Relaxed structures from a DFT study of one Ga atom on free-standing monolayer h-BN with a four-atom hole (one B and its three neighbours)

They can include metastable forms and reference structures, such as a clean host or a free molecule. Learned potentials proposed many of the starting structures, and made any amorphous part.

A slab (B35GaN33, net moment 1 μB), relaxed in r2SCAN+rVV10:
69
Lattice="14.9964 0 0 -7.4982 12.9873 0 0 0 14" pbc="T T F"
N 2.248 1.299 6.104
N 12.711 1.304 6.136
N 4.913 1.421 6.13
N 7.485 1.438 6.131
N 10.056 1.424 6.133
B -1.016 2.124 6.141
B 0.974 2.129 6.137
B 3.607 2.084 6.13
B 6.202 2.146 6.131
B 8.768 2.148 6.134
B 11.368 2.084 6.142
N 3.686 3.546 6.141
N 6.221 3.593 6.133
N 8.749 3.594 6.139
B 4.958 4.3 6.139
B 7.486 4.323 6.137
N 4.988 5.765 6.144
N 7.486 5.781 6.141
B 6.243 6.521 6.14
N 6.261 7.998 6.139
B 5.001 8.69 6.143
B 7.488 8.805 6.141
N 5.003 10.139 6.141
N 7.484 10.358 6.133
B 3.731 10.814 6.143
B -6.168 11.047 6.13
B 6.153 11.036 6.137
N -3.797 12.238 6.144
N -1.274 12.264 6.144
N 1.254 12.267 6.14
N 3.783 12.252 6.136
B -5.168 12.767 6.126
B 5.134 12.8 6.137
B -2.553 12.966 6.138
B -0.012 12.98 6.138
B 2.527 12.975 6.135
N 11.284 3.549 6.157
N -1.226 3.571 6.182
N 1.201 3.581 6.167
B -0.012 4.341 6.184
B 2.453 4.294 6.159
B 10.013 4.301 6.152
B 12.515 4.293 6.18
N -2.507 5.751 6.192
N -0.011 5.776 6.198
N 2.485 5.753 6.169
N 9.986 5.766 6.161
B -1.263 6.488 6.198
B 1.242 6.488 6.185
B 3.736 6.488 6.155
B 8.731 6.523 6.151
B 11.237 6.489 6.179
N -3.772 7.942 6.181
N -1.262 7.931 6.196
N 1.244 7.933 6.182
N 3.751 7.941 6.154
N 8.714 7.999 6.152
B -2.512 8.651 6.185
B -0.009 8.654 6.184
B 2.494 8.653 6.164
B 9.975 8.693 6.167
N -5.019 10.141 6.163
N -2.502 10.09 6.173
N -0.007 10.1 6.17
N 2.49 10.096 6.154
B -3.745 10.808 6.159
B -1.259 10.82 6.163
B 1.242 10.822 6.154
Ga 0.689 0.379 7.896
